Relaxed crystal structures

MnS2O7 (C2), relaxed in r2SCAN+U:
{"group": "C2", "cell": {"a": 6.77, "b": 8.242, "c": 4.748, "beta": 101.44}, "sites": [["Mn", "2a", 0, 0.342, 0], ["S", "4c", 0.1937, -0.0059, 0.4136], ["O", "2b", 0, 0.9026, 0.5], ["O", "4c", 0.3368, 0.011, 0.6828], ["O", "4c", 0.1243, 0.1482, 0.287], ["O", "4c", 0.2498, 0.878, 0.215]]}

MnSO4 (I41/amd), relaxed in r2SCAN+U:
{"group": "I4_1/amd", "origin": 2, "cell": {"a": 6.766, "c": 5.819}, "sites": [["Mn", "4a", 0, 0.75, 0.125], ["S", "4b", 0, 0.25, 0.375], ["O", "16h", 0, 0.4232, 0.2192]]}

MnSO4 (Cmcm), relaxed in r2SCAN+U:
{"group": "Cmcm", "cell": {"a": 6.614, "b": 6.542, "c": 6.458}, "sites": [["Mn", "4c", 0, 0.6241, 0.25], ["S", "4c", 0, 0.1636, 0.25], ["O", "8g", 0.1806, 0.0328, 0.25], ["O", "8f", 0, 0.3031, 0.0682]]}

MnSO4 (I41/a), relaxed in r2SCAN+U:
{"group": "I4_1/a", "origin": 2, "cell": {"a": 4.534, "c": 12.559}, "sites": [["Mn", "4b", 0, 0.25, 0.625], ["S", "4a", 0, 0.25, 0.125], ["O", "16f", 0.1467, 0.0191, 0.1899]]}
